Relaxed structures from a DFT study of P substituting for Si at the Σ3 (112)[1-10] symmetric tilt grain boundary in fluorite CoSi2

They can include metastable forms and reference structures, such as a clean host or a free molecule. Learned potentials proposed many of the starting structures, and made any amorphous part.

A slab (66 Co and 132 Si atoms), relaxed in r2SCAN with the first 27 atoms held:
198
Lattice="11.276 0 0 0 9.2068 0 0 0 36.63" pbc="T T F"
Si 0.942 2.056 15.955
Si 4.701 2.056 15.955
Si 8.459 2.056 15.955
Co 0.942 4.343 16.138
Co 4.701 4.343 16.138
Co 8.459 4.343 16.138
Si 0.942 6.712 16.061
Si 4.701 6.712 16.061
Si 8.459 6.712 16.061
Si 2.821 5.323 17.182
Si 6.58 5.323 17.182
Si 10.339 5.323 17.182
Co 2.821 7.716 17.198
Co 6.58 7.716 17.198
Co 10.339 7.716 17.198
Si 2.821 0.9 17.333
Si 6.58 0.9 17.333
Si 10.339 0.9 17.333
Si 0.942 2.677 18.299
Si 4.701 2.677 18.299
Si 8.459 2.677 18.299
Co 0.942 4.953 18.475
Co 4.701 4.953 18.475
Co 8.459 4.953 18.475
Si 0.942 7.269 18.515
Si 4.701 7.269 18.515
Si 8.459 7.269 18.515
Si 2.821 1.928 6.443
Co 2.83 4.175 6.403
Co 6.551 4.141 6.479
Co 10.388 4.141 6.481
Si 2.829 6.462 6.537
Si 6.584 6.378 6.553
Si 10.35 6.378 6.554
Si 0.971 0.394 7.424
Si 4.681 0.395 7.427
Si 8.468 4.926 7.402
Si 0.981 4.961 7.431
Si 4.68 4.96 7.429
Co 0.946 7.302 7.387
Co 4.713 7.303 7.386
Co 8.467 7.257 7.396
Si 8.464 0.35 7.507
Co 6.571 1.203 8.435
Co 10.359 1.205 8.433
Si 2.825 3.46 8.544
Si 2.829 8.102 8.494
Si 6.597 8.107 8.465
Si 10.338 8.107 8.464
Co 2.827 1.173 8.579
Si 6.579 3.459 8.576
Si 10.344 3.46 8.577
Si 0.945 1.938 9.611
Si 4.709 1.939 9.61
Si 8.465 1.94 9.575
Co 0.955 4.252 9.618
Co 4.697 4.253 9.617
Co 8.463 4.25 9.62
Si 0.951 6.545 9.553
Si 4.7 6.545 9.553
Si 8.463 6.539 9.562
Si 6.58 0.44 10.626
Si 10.344 0.44 10.624
Co 2.826 7.312 10.649
Co 6.581 7.334 10.622
Co 10.346 7.334 10.621
Si 2.824 0.417 10.718
Si 2.827 5.021 10.684
Si 6.579 5.027 10.673
Si 10.35 5.027 10.672
Si 0.943 8.096 11.721
Si 4.708 8.097 11.721
Si 8.464 8.101 11.707
Co 0.926 1.182 11.787
Co 4.721 1.183 11.786
Co 8.463 1.184 11.752
Si 0.94 3.479 11.779
Si 4.704 3.48 11.778
Si 8.459 3.481 11.777
Si 2.821 6.547 12.817
Si 6.579 6.555 12.801
Si 10.339 6.556 12.8
Si 2.824 1.943 12.865
Si 6.594 1.951 12.863
Si 10.331 1.95 12.864
Co 2.822 4.239 12.862
Co 6.584 4.25 12.86
Co 10.336 4.249 12.859
Si 0.938 0.43 13.923
Si 4.705 0.43 13.923
Si 8.459 0.434 13.906
Si 0.942 5.032 13.923
Si 4.703 5.033 13.924
Si 8.461 5.038 13.924
Co 0.941 7.325 13.889
Co 4.702 7.325 13.889
Co 8.46 7.329 13.88
Si 2.823 8.105 14.91
Si 6.583 8.105 14.908
Si 10.339 8.105 14.908
Si 2.821 3.574 15.026
Si 6.581 3.575 15.023
Si 10.338 3.576 15.023
Co 2.821 1.177 15.099
Co 6.583 1.179 15.099
Co 10.336 1.179 15.1
Co 2.821 1.868 19.336
Co 6.581 1.869 19.338
Co 10.338 1.869 19.337
Si 2.822 8.74 19.429
Si 6.581 8.741 19.43
Si 10.338 8.741 19.43
Si 2.821 4.191 19.543
Si 6.58 4.193 19.545
Si 10.338 4.193 19.545
Si 0.941 1.148 20.529
Si 4.701 1.148 20.529
Si 8.459 1.148 20.535
Si 0.943 5.731 20.595
Si 4.702 5.732 20.594
Si 8.46 5.732 20.594
Co 0.941 8.07 20.585
Co 4.702 8.07 20.584
Co 8.459 8.07 20.588
Si 2.822 2.642 21.592
Si 6.583 2.645 21.595
Si 10.338 2.645 21.594
Co 2.822 4.958 21.676
Co 6.58 4.963 21.679
Co 10.339 4.963 21.679
Si 2.821 7.263 21.673
Si 6.579 7.268 21.679
Si 10.339 7.268 21.68
Co 0.94 1.901 22.689
Co 4.704 1.901 22.689
Co 8.46 1.901 22.698
Si 8.459 4.194 22.749
Si 0.941 4.197 22.752
Si 4.7 4.196 22.752
Si 0.942 8.808 22.755
Si 4.704 8.808 22.755
Si 8.461 8.809 22.759
Si 2.821 1.134 23.793
Si 6.58 1.143 23.811
Si 10.339 1.142 23.812
Si 2.825 5.729 23.839
Si 6.582 5.735 23.844
Si 10.344 5.735 23.843
Co 2.823 8.036 23.828
Co 6.579 8.044 23.842
Co 10.341 8.044 23.843
Si 0.94 2.658 24.879
Si 4.71 2.658 24.88
Si 8.462 2.653 24.893
Co 0.944 4.952 24.924
Co 4.705 4.952 24.924
Co 8.462 4.95 24.916
Si 0.947 7.254 24.905
Si 4.698 7.253 24.905
Si 8.46 7.252 24.907
Co 2.824 1.893 25.959
Co 6.577 1.888 26.002
Co 10.347 1.888 26.001
Si 2.824 4.197 26.02
Si 6.586 4.199 26.017
Si 10.339 4.199 26.015
Si 2.824 8.79 25.991
Si 6.581 8.787 26.011
Si 10.342 8.787 26.011
Si 0.962 1.143 27.068
Si 4.684 1.142 27.067
Si 8.461 1.137 27.073
Si 0.942 5.731 27.073
Si 4.712 5.729 27.073
Si 8.464 5.723 27.064
Co 0.952 8.024 27.078
Co 4.692 8.021 27.079
Co 8.46 8.019 27.076
Si 2.828 2.684 28.117
Si 6.563 2.667 28.156
Si 10.366 2.668 28.155
Co 2.827 5.003 28.186
Co 6.593 4.984 28.186
Co 10.335 4.984 28.184
Si 6.578 7.254 28.231
Si 10.341 7.255 28.231
Si 2.819 7.253 28.281
Si 8.464 4.127 29.139
Si 0.932 4.152 29.116
Si 4.719 4.151 29.118
Si 8.465 8.836 29.135
Si 0.938 8.85 29.122
Si 4.724 8.85 29.121
Co 4.656 1.864 29.25
Co 8.466 1.843 29.281
Co 0.999 1.866 29.251
Si 6.543 1.23 30.204
Si 10.389 1.235 30.204
